Relaxed structures from a DFT study of S on Si's site next to interstitial Ni in Si (Fd-3m)

They can include metastable forms and reference structures, such as a clean host or a free molecule. Learned potentials proposed many of the starting structures, and made any amorphous part.

A periodic cell (NiSSi215, charge +1, net moment 1 μB), relaxed in HSE06:
217
Lattice="16.3327 0 0 0 0 16.3327 0 -16.3327 0" pbc="T T T"
Si 11.577 -15.69 0.61
Si 0.689 -4.775 0.648
Si 0.733 -15.602 0.693
Si 6.129 -15.648 0.682
Si 8.869 -12.95 0.678
Si 3.427 -12.906 0.692
Si 14.296 -12.922 0.684
Si 0.682 -10.204 0.683
Si 6.141 -10.206 0.682
Si 11.57 -10.205 0.679
Si 3.403 -7.484 0.682
Si 8.853 -7.479 0.675
Si 14.29 -7.482 0.679
Si 6.127 -4.766 0.68
Si 11.577 -4.732 0.65
Si 3.418 -2.037 0.688
Si 8.841 -2.043 0.675
S 14.939 -1.558 1.328
Si 4.774 -14.286 2.046
Si 10.237 -14.323 2.049
Si 15.656 -14.278 2.045
Si 2.046 -11.56 2.045
Si 7.503 -11.579 2.041
Si 12.931 -11.563 2.041
Si 4.77 -8.848 2.043
Si 10.209 -8.843 2.037
Si 15.651 -8.843 2.04
Si 7.488 -6.126 2.039
Si 12.916 -6.115 2.016
Si 4.772 -3.405 2.045
Si 10.202 -3.413 2.024
Si 2.06 -0.678 2.049
Si 7.487 -0.681 2.039
Si 2.043 -6.121 2.053
Si 12.916 -0.632 2.134
Si 15.781 -3.479 2.17
Si 8.853 -15.662 3.402
Si 3.415 -15.645 3.41
Si 0.687 -12.921 3.408
Si 6.135 -12.928 3.406
Si 11.581 -12.931 3.403
Si 3.408 -10.204 3.408
Si 8.852 -10.207 3.4
Si 14.294 -10.204 3.403
Si 0.683 -7.488 3.404
Si 6.131 -7.488 3.402
Si 11.569 -7.478 3.394
Si 3.416 -4.764 3.41
Si 8.846 -4.765 3.4
Si 14.259 -4.775 3.411
Si 11.565 -2.082 3.403
Si 6.13 -2.041 3.405
Si 14.304 -15.601 3.454
Si 0.76 -2.04 3.481
Si 2.045 -14.289 4.767
Si 7.497 -14.288 4.764
Si 12.932 -14.256 4.801
Si 4.769 -11.568 4.766
Si 10.211 -11.569 4.757
Si 15.657 -11.56 4.768
Si 2.048 -8.843 4.769
Si 7.489 -8.85 4.761
Si 12.932 -8.839 4.757
Si 4.773 -6.129 4.766
Si 10.208 -6.125 4.759
Si 15.664 -6.121 4.765
Si 2.097 -3.415 4.819
Si 7.491 -3.402 4.763
Si 12.936 -3.402 4.787
Si 4.774 -0.677 4.768
Si 10.224 -0.676 4.761
Si 15.66 -0.678 4.782
Si 0.688 -15.645 6.136
Si 6.132 -15.648 6.124
Si 11.575 -15.647 6.132
Si 3.406 -12.928 6.127
Si 8.853 -12.926 6.124
Si 14.303 -12.906 6.148
Si 0.686 -10.204 6.129
Si 6.128 -10.207 6.125
Si 11.574 -10.205 6.117
Si 3.408 -7.483 6.129
Si 8.848 -7.488 6.121
Si 14.293 -7.485 6.125
Si 0.688 -4.764 6.137
Si 6.13 -4.762 6.125
Si 11.566 -4.771 6.129
Si 8.856 -2.043 6.121
Si 14.299 -2.037 6.14
Si 3.433 -2.031 6.155
Si 4.765 -14.291 7.487
Si 10.209 -14.287 7.488
Si 15.657 -14.286 7.495
Si 2.044 -11.568 7.49
Si 7.487 -11.569 7.485
Si 12.931 -11.553 7.495
Si 10.208 -8.85 7.479
Si 4.766 -8.848 7.488
Si 15.655 -8.848 7.491
Si 2.044 -6.129 7.495
Si 7.487 -6.128 7.482
Si 12.932 -6.127 7.487
Si 4.776 -3.406 7.498
Si 10.209 -3.405 7.486
Si 15.657 -3.405 7.494
Si 2.046 -0.677 7.495
Si 7.489 -0.68 7.48
Si 12.931 -0.677 7.493
Si 8.842 -15.647 8.84
Si 6.124 -12.928 8.845
Si 11.571 -12.923 8.846
Si 3.404 -10.207 8.849
Si 8.847 -10.207 8.844
Si 6.125 -7.486 8.847
Si 11.569 -7.493 8.841
Si 8.845 -4.767 8.843
Si 14.291 -4.766 8.848
Si 6.124 -2.039 8.846
Si 11.567 -2.042 8.845
Si 3.402 -15.648 8.854
Si 14.293 -15.648 8.85
Si 0.684 -12.928 8.857
Si 14.293 -10.206 8.863
Si 0.681 -7.488 8.852
Si 3.404 -4.763 8.852
Si 0.683 -2.041 8.852
Si 2.042 -14.288 10.219
Si 7.483 -14.289 10.204
Si 12.929 -14.288 10.206
Si 4.763 -11.569 10.209
Si 10.207 -11.566 10.206
Si 15.653 -11.579 10.225
Si 2.04 -8.85 10.211
Si 7.485 -8.848 10.206
Si 12.93 -8.842 10.213
Si 4.761 -6.128 10.209
Si 10.205 -6.134 10.199
Si 15.65 -6.127 10.21
Si 2.041 -3.402 10.213
Si 7.472 -3.409 10.193
Si 12.925 -3.406 10.204
Si 4.759 -0.68 10.211
Si 10.196 -0.682 10.194
Si 15.65 -0.681 10.208
Si 11.55 -15.644 11.547
Si 8.818 -2.039 11.539
Si 0.681 -15.663 11.574
Si 6.119 -15.647 11.564
Si 14.289 -12.95 11.591
Si 3.403 -12.926 11.575
Si 8.841 -12.924 11.562
Si 0.678 -10.207 11.574
Si 6.122 -10.207 11.568
Si 11.569 -10.207 11.567
Si 3.399 -7.488 11.57
Si 8.846 -7.49 11.567
Si 14.287 -7.479 11.574
Si 0.679 -4.765 11.568
Si 6.121 -4.767 11.566
Si 11.563 -4.773 11.557
Si 3.399 -2.043 11.577
Si 14.286 -2.043 11.563
Si 4.766 -14.287 12.931
Si 10.197 -14.289 12.919
Si 2.036 -11.569 12.932
Si 7.484 -11.566 12.929
Si 12.931 -11.567 12.93
Si 4.757 -8.85 12.93
Si 10.209 -8.848 12.93
Si 15.648 -8.843 12.93
Si 2.038 -6.125 12.929
Si 7.477 -6.134 12.927
Si 12.925 -6.116 12.934
Si 4.765 -3.405 12.93
Si 10.152 -3.428 12.873
Si 15.636 -3.413 12.923
Si 2.04 -0.676 12.945
Si 7.473 -0.682 12.917
Si 12.883 -0.701 12.897
Si 15.661 -14.323 12.958
Si 11.5 -2.071 14.222
Si 14.222 -15.69 14.298
Si 3.41 -15.647 14.297
Si 8.826 -15.644 14.272
Si 0.681 -12.931 14.302
Si 6.124 -12.923 14.293
Si 11.554 -12.921 14.275
Si 3.396 -10.205 14.296
Si 8.846 -10.207 14.291
Si 14.29 -10.205 14.292
Si 0.672 -7.478 14.291
Si 6.12 -7.493 14.29
Si 11.567 -7.483 14.289
Si 3.407 -4.771 14.287
Si 8.835 -4.773 14.284
Si 14.261 -4.732 14.299
Si 0.682 -2.082 14.287
Si 6.124 -2.042 14.289
Si 12.923 -14.263 15.645
Si 10.212 -6.116 15.646
Si 15.627 -6.115 15.637
Si 7.483 -3.406 15.647
Si 12.883 -3.345 15.604
Si 10.175 -0.701 15.604
Si 15.745 -0.632 15.637
Si 2.08 -14.256 15.654
Si 7.484 -14.288 15.65
Si 4.774 -11.553 15.653
Si 10.208 -11.567 15.653
Si 15.653 -11.563 15.652
Si 2.035 -8.839 15.654
Si 7.492 -8.842 15.651
Si 12.929 -8.843 15.65
Si 4.766 -6.127 15.653
Si 2.066 -3.402 15.657
Si 4.771 -0.677 15.653
Ni 13.439 -1.177 16.159

A periodic cell (NiSSi215), relaxed in HSE06:
217
Lattice="16.3327 0 0 0 0 16.3327 0 -16.3327 0" pbc="T T T"
Si 8.169 -1.575 0.218
Si 11.645 -15.794 0.532
Si 11.682 -4.841 0.644
Si 0.683 -15.645 0.678
Si 5.953 -15.507 0.665
Si 8.84 -12.969 0.655
Si 3.342 -12.864 0.667
Si 14.296 -12.939 0.678
Si 0.663 -10.2 0.675
Si 6.134 -10.215 0.675
Si 11.562 -10.221 0.673
Si 3.396 -7.505 0.681
Si 8.852 -7.489 0.678
Si 14.316 -7.515 0.679
Si 0.69 -4.777 0.685
Si 6.075 -4.783 0.696
Si 14.34 -2.055 0.705
Si 3.381 -2.036 0.676
S 9.969 -1.766 1.344
Si 10.22 -14.407 1.919
Si 15.661 -14.288 2.045
Si 7.496 -11.589 2.027
Si 12.92 -11.591 2.03
Si 2.011 -11.532 2.047
Si 4.777 -8.852 2.038
Si 10.211 -8.854 2.04
Si 15.651 -8.864 2.048
Si 2.04 -6.145 2.045
Si 7.492 -6.12 2.028
Si 4.722 -3.408 2.043
Si 2.034 -0.674 2.046
Si 7.208 -0.53 2.047
Si 4.655 -14.19 2.056
Si 12.989 -6.172 2.056
Si 15.684 -3.42 2.061
Si 12.977 -0.699 2.053
Si 10.542 -3.624 2.25
Si 8.845 -15.714 3.325
Si 11.555 -13.001 3.339
Si 14.315 -15.655 3.409
Si 3.381 -15.637 3.41
Si 0.678 -12.92 3.406
Si 6.126 -12.93 3.396
Si 3.413 -10.207 3.402
Si 8.85 -10.223 3.393
Si 14.278 -10.225 3.4
Si 0.687 -7.508 3.408
Si 6.136 -7.484 3.4
Si 11.575 -7.496 3.402
Si 3.388 -4.779 3.411
Si 8.849 -4.77 3.412
Si 14.33 -4.785 3.424
Si 0.694 -2.044 3.418
Si 6.059 -2.043 3.409
Si 11.755 -2.096 3.551
Si 7.509 -14.319 4.72
Si 12.925 -14.306 4.748
Si 10.213 -11.608 4.728
Si 7.49 -3.374 4.746
Si 10.221 -0.727 4.732
Si 2.031 -14.281 4.776
Si 4.775 -11.568 4.765
Si 15.643 -11.572 4.768
Si 2.054 -8.855 4.769
Si 7.497 -8.851 4.759
Si 12.929 -8.858 4.768
Si 4.771 -6.126 4.762
Si 10.223 -6.133 4.775
Si 15.674 -6.148 4.78
Si 2.045 -3.408 4.78
Si 4.736 -0.671 4.78
Si 15.668 -0.683 4.78
Si 13.06 -3.446 4.89
Si 6.139 -15.653 6.108
Si 11.558 -15.67 6.103
Si 0.679 -15.644 6.138
Si 3.41 -12.926 6.123
Si 8.846 -12.947 6.103
Si 14.276 -12.935 6.119
Si 0.681 -10.212 6.124
Si 6.131 -10.204 6.124
Si 11.563 -10.229 6.112
Si 3.41 -7.487 6.127
Si 8.855 -7.494 6.133
Si 14.291 -7.497 6.133
Si 0.687 -4.77 6.142
Si 6.136 -4.754 6.11
Si 3.394 -2.039 6.143
Si 8.857 -2.043 6.126
Si 11.586 -4.777 6.153
Si 14.361 -2.035 6.2
Si 4.778 -14.289 7.473
Si 10.208 -14.3 7.473
Si 15.637 -14.29 7.488
Si 2.043 -11.569 7.484
Si 7.494 -11.575 7.473
Si 12.924 -11.573 7.486
Si 10.213 -8.859 7.495
Si 15.656 -8.852 7.49
Si 4.769 -8.846 7.487
Si 2.053 -6.129 7.493
Si 7.493 -6.118 7.481
Si 12.934 -6.142 7.509
Si 4.776 -3.398 7.485
Si 10.213 -3.406 7.493
Si 15.687 -3.412 7.536
Si 2.036 -0.676 7.497
Si 7.492 -0.679 7.481
Si 12.924 -0.681 7.489
Si 8.849 -15.651 8.846
Si 3.412 -15.645 8.834
Si 0.674 -12.927 8.841
Si 6.131 -12.926 8.84
Si 11.562 -12.935 8.843
Si 3.402 -10.205 8.844
Si 14.287 -10.207 8.847
Si 6.13 -7.48 8.841
Si 3.414 -4.761 8.846
Si 6.135 -2.037 8.849
Si 14.275 -15.647 8.852
Si 8.849 -10.222 8.852
Si 0.681 -7.485 8.85
Si 11.566 -7.484 8.874
Si 8.85 -4.761 8.856
Si 14.287 -4.766 8.867
Si 0.691 -2.036 8.871
Si 11.565 -2.037 8.856
Si 2.047 -14.285 10.191
Si 7.485 -14.288 10.206
Si 12.917 -14.288 10.215
Si 4.768 -11.563 10.2
Si 10.2 -11.591 10.221
Si 15.649 -11.566 10.206
Si 12.927 -8.853 10.22
Si 2.043 -8.845 10.209
Si 7.492 -8.841 10.201
Si 4.772 -6.122 10.208
Si 10.212 -6.095 10.242
Si 15.649 -6.13 10.217
Si 2.041 -3.406 10.204
Si 7.495 -3.395 10.218
Si 12.925 -3.394 10.223
Si 4.761 -0.677 10.198
Si 10.206 -0.674 10.219
Si 15.644 -0.674 10.207
Si 0.683 -15.642 11.548
Si 3.379 -2.031 11.543
Si 6.111 -15.641 11.558
Si 11.562 -15.644 11.586
Si 8.849 -12.961 11.597
Si 3.397 -12.918 11.557
Si 14.286 -12.925 11.564
Si 0.673 -10.199 11.567
Si 6.129 -10.201 11.561
Si 11.564 -10.219 11.571
Si 3.406 -7.481 11.566
Si 8.848 -7.48 11.573
Si 14.279 -7.48 11.579
Si 0.681 -4.765 11.568
Si 6.127 -4.756 11.571
Si 11.557 -4.702 11.627
Si 8.838 -2.021 11.59
Si 14.294 -2.037 11.573
Si 4.751 -14.279 12.917
Si 15.675 -14.272 12.908
Si 2.045 -11.553 12.923
Si 7.483 -11.568 12.922
Si 12.915 -11.584 12.933
Si 10.207 -8.85 12.929
Si 4.774 -8.834 12.925
Si 15.637 -8.848 12.934
Si 2.033 -6.132 12.928
Si 7.502 -6.104 12.937
Si 12.922 -6.104 12.942
Si 4.704 -3.412 12.887
Si 15.655 -3.4 12.928
Si 2.028 -0.674 12.914
Si 7.452 -0.666 12.929
Si 12.952 -0.657 12.933
Si 10.168 -14.356 12.988
Si 10.228 -3.273 13.024
Si 6.033 -2.039 14.221
Si 3.377 -15.636 14.271
Si 14.337 -15.636 14.266
Si 11.561 -12.961 14.287
Si 0.681 -12.912 14.28
Si 6.115 -12.923 14.277
Si 3.406 -10.191 14.282
Si 8.849 -10.217 14.288
Si 14.275 -10.215 14.289
Si 0.668 -7.485 14.29
Si 6.137 -7.475 14.292
Si 11.564 -7.483 14.289
Si 3.388 -4.772 14.288
Si 8.871 -4.725 14.295
Si 14.287 -4.742 14.295
Si 0.682 -2.04 14.286
Si 8.855 -15.786 14.387
Si 11.588 -1.835 14.423
Si 2.028 -14.275 15.645
Si 7.457 -14.308 15.626
Si 12.963 -14.304 15.626
Si 4.758 -11.557 15.644
Si 10.205 -11.59 15.645
Si 15.644 -11.569 15.648
Si 2.03 -8.848 15.648
Si 7.492 -8.849 15.647
Si 4.743 -6.143 15.649
Si 7.333 -3.471 15.555
Si 2.033 -3.407 15.649
Si 4.719 -0.663 15.639
Si 12.923 -8.85 15.654
Si 10.209 -6.12 15.657
Si 15.646 -6.119 15.655
Si 12.943 -3.345 15.656
Ni 10.102 -0.734 15.738
Si 15.663 -0.678 15.651

A periodic cell (NiSSi215, charge -1, net moment 0.5 μB), relaxed in HSE06:
217
Lattice="16.3327 0 0 0 0 16.3327 0 -16.3327 0" pbc="T T T"
Si 11.603 -15.743 0.575
Si 11.608 -4.683 0.608
Si 0.744 -15.61 0.703
Si 6.13 -15.649 0.68
Si 8.876 -12.959 0.678
Si 3.427 -12.904 0.69
Si 14.289 -12.944 0.678
Si 0.675 -10.207 0.681
Si 6.145 -10.205 0.68
Si 11.572 -10.209 0.674
Si 3.401 -7.489 0.684
Si 8.861 -7.47 0.667
Si 14.288 -7.47 0.676
Si 0.688 -4.777 0.658
Si 6.126 -4.768 0.677
Si 3.415 -2.038 0.692
Si 8.846 -2.041 0.665
S 15.058 -1.532 1.447
Si 10.262 -14.354 2.011
Si 4.776 -14.284 2.045
Si 15.657 -14.289 2.046
Si 2.044 -11.56 2.044
Si 7.509 -11.582 2.032
Si 12.932 -11.575 2.034
Si 4.772 -8.85 2.039
Si 10.212 -8.84 2.03
Si 15.646 -8.84 2.035
Si 2.042 -6.124 2.049
Si 7.494 -6.125 2.035
Si 12.91 -6.089 1.998
Si 4.773 -3.407 2.044
Si 10.22 -3.405 2.012
Si 7.492 -0.684 2.033
Si 2.068 -0.678 2.064
Si 12.955 -0.634 2.118
Si 15.803 -3.485 2.192
Si 8.868 -15.664 3.389
Si 3.424 -15.646 3.414
Si 11.582 -12.951 3.388
Si 0.683 -12.925 3.404
Si 6.141 -12.928 3.402
Si 3.409 -10.205 3.405
Si 8.857 -10.209 3.391
Si 14.292 -10.207 3.396
Si 0.681 -7.49 3.403
Si 6.135 -7.489 3.398
Si 11.575 -7.467 3.379
Si 3.415 -4.767 3.41
Si 8.858 -4.755 3.388
Si 14.269 -4.777 3.409
Si 11.589 -2.069 3.389
Si 6.133 -2.041 3.401
Si 14.314 -15.61 3.466
Si 0.781 -2.048 3.502
Si 10.217 -11.579 4.742
Si 12.931 -8.835 4.746
Si 2.044 -14.291 4.765
Si 7.506 -14.294 4.753
Si 12.941 -14.259 4.798
Si 4.77 -11.571 4.762
Si 15.656 -11.56 4.765
Si 7.493 -8.853 4.755
Si 2.046 -8.845 4.767
Si 4.775 -6.132 4.761
Si 10.211 -6.122 4.751
Si 15.661 -6.124 4.763
Si 2.11 -3.417 4.831
Si 7.496 -3.402 4.757
Si 12.939 -3.402 4.778
Si 4.78 -0.679 4.77
Si 10.235 -0.682 4.75
Si 15.675 -0.678 4.79
Si 0.692 -15.646 6.146
Si 6.137 -15.647 6.12
Si 11.579 -15.647 6.126
Si 3.404 -12.929 6.125
Si 8.857 -12.927 6.116
Si 14.301 -12.904 6.149
Si 0.684 -10.204 6.13
Si 6.128 -10.207 6.122
Si 11.575 -10.208 6.104
Si 3.406 -7.483 6.128
Si 8.851 -7.487 6.113
Si 14.296 -7.489 6.123
Si 0.688 -4.767 6.137
Si 6.132 -4.762 6.12
Si 11.572 -4.77 6.123
Si 8.861 -2.041 6.114
Si 14.303 -2.038 6.136
Si 3.44 -2.032 6.162
Si 4.764 -14.293 7.485
Si 10.211 -14.288 7.482
Si 15.656 -14.284 7.498
Si 2.04 -11.571 7.492
Si 7.488 -11.572 7.48
Si 12.931 -11.548 7.493
Si 10.209 -8.855 7.469
Si 4.764 -8.849 7.486
Si 15.651 -8.85 7.494
Si 2.04 -6.132 7.497
Si 7.488 -6.131 7.477
Si 12.931 -6.131 7.483
Si 4.777 -3.409 7.498
Si 10.211 -3.407 7.481
Si 15.655 -3.407 7.494
Si 2.049 -0.679 7.501
Si 7.489 -0.681 7.475
Si 12.932 -0.679 7.49
Si 8.84 -15.647 8.834
Si 6.122 -12.928 8.843
Si 11.572 -12.922 8.843
Si 3.4 -10.207 8.85
Si 8.847 -10.208 8.839
Si 6.123 -7.486 8.845
Si 11.568 -7.497 8.834
Si 8.844 -4.768 8.838
Si 14.288 -4.768 8.848
Si 6.119 -2.038 8.841
Si 11.567 -2.043 8.844
Si 3.399 -15.647 8.859
Si 14.291 -15.649 8.852
Si 0.68 -12.928 8.863
Si 14.291 -10.205 8.867
Si 0.676 -7.489 8.857
Si 3.399 -4.762 8.853
Si 0.68 -2.041 8.854
Si 2.032 -14.294 10.228
Si 7.48 -14.29 10.202
Si 12.924 -14.287 10.205
Si 4.758 -11.572 10.209
Si 10.206 -11.566 10.204
Si 15.643 -11.582 10.23
Si 2.033 -8.853 10.214
Si 7.483 -8.85 10.204
Si 12.928 -8.837 10.215
Si 4.756 -6.131 10.209
Si 10.205 -6.139 10.192
Si 15.646 -6.125 10.216
Si 2.035 -3.402 10.218
Si 7.461 -3.409 10.182
Si 12.922 -3.409 10.206
Si 4.754 -0.681 10.211
Si 10.187 -0.682 10.187
Si 15.644 -0.684 10.213
Si 11.546 -15.65 11.539
Si 8.8 -2.042 11.521
Si 0.668 -15.664 11.589
Si 6.113 -15.647 11.561
Si 14.289 -12.959 11.597
Si 3.395 -12.927 11.578
Si 8.84 -12.926 11.562
Si 0.67 -10.209 11.579
Si 6.118 -10.208 11.568
Si 11.569 -10.206 11.566
Si 3.391 -7.487 11.573
Si 8.844 -7.491 11.565
Si 14.278 -7.47 11.583
Si 0.667 -4.755 11.579
Si 6.117 -4.768 11.566
Si 11.552 -4.776 11.554
Si 3.392 -2.041 11.583
Si 14.276 -2.041 11.567
Si 10.127 -3.425 12.849
Si 4.761 -14.288 12.932
Si 10.195 -14.294 12.916
Si 2.021 -11.579 12.939
Si 7.482 -11.566 12.928
Si 12.926 -11.569 12.927
Si 4.748 -8.855 12.93
Si 10.209 -8.846 12.931
Si 15.641 -8.84 12.934
Si 2.029 -6.122 12.933
Si 7.471 -6.139 12.926
Si 12.927 -6.097 12.947
Si 4.759 -3.406 12.932
Si 15.623 -3.405 12.941
Si 7.466 -0.682 12.909
Si 12.853 -0.714 12.893
Si 15.623 -14.354 12.983
Si 2.029 -0.682 12.957
Si 11.476 -2.102 14.197
Si 8.817 -15.65 14.267
Si 14.186 -15.743 14.324
Si 3.404 -15.648 14.3
Si 0.666 -12.951 14.303
Si 6.121 -12.922 14.294
Si 11.553 -12.922 14.275
Si 3.383 -10.208 14.297
Si 8.845 -10.206 14.291
Si 14.285 -10.209 14.294
Si 0.657 -7.467 14.297
Si 6.113 -7.497 14.289
Si 11.567 -7.475 14.288
Si 3.401 -4.77 14.293
Si 8.832 -4.776 14.274
Si 14.219 -4.683 14.33
Si 0.667 -2.069 14.311
Si 6.122 -2.043 14.289
Si 7.484 -14.287 15.646
Si 12.912 -14.28 15.633
Si 10.206 -11.569 15.648
Si 7.494 -8.837 15.65
Si 12.927 -8.839 15.649
Si 10.225 -6.097 15.648
Si 15.609 -6.089 15.632
Si 7.484 -3.409 15.644
Si 12.912 -3.202 15.634
Si 10.172 -0.714 15.575
Si 2.076 -14.259 15.662
Si 15.645 -11.574 15.654
Si 4.772 -11.548 15.652
Si 2.024 -8.835 15.653
Si 4.762 -6.131 15.653
Si 2.056 -3.402 15.661
Si 4.768 -0.679 15.654
Si 15.729 -0.633 15.676
Ni 13.588 -1.063 16.309
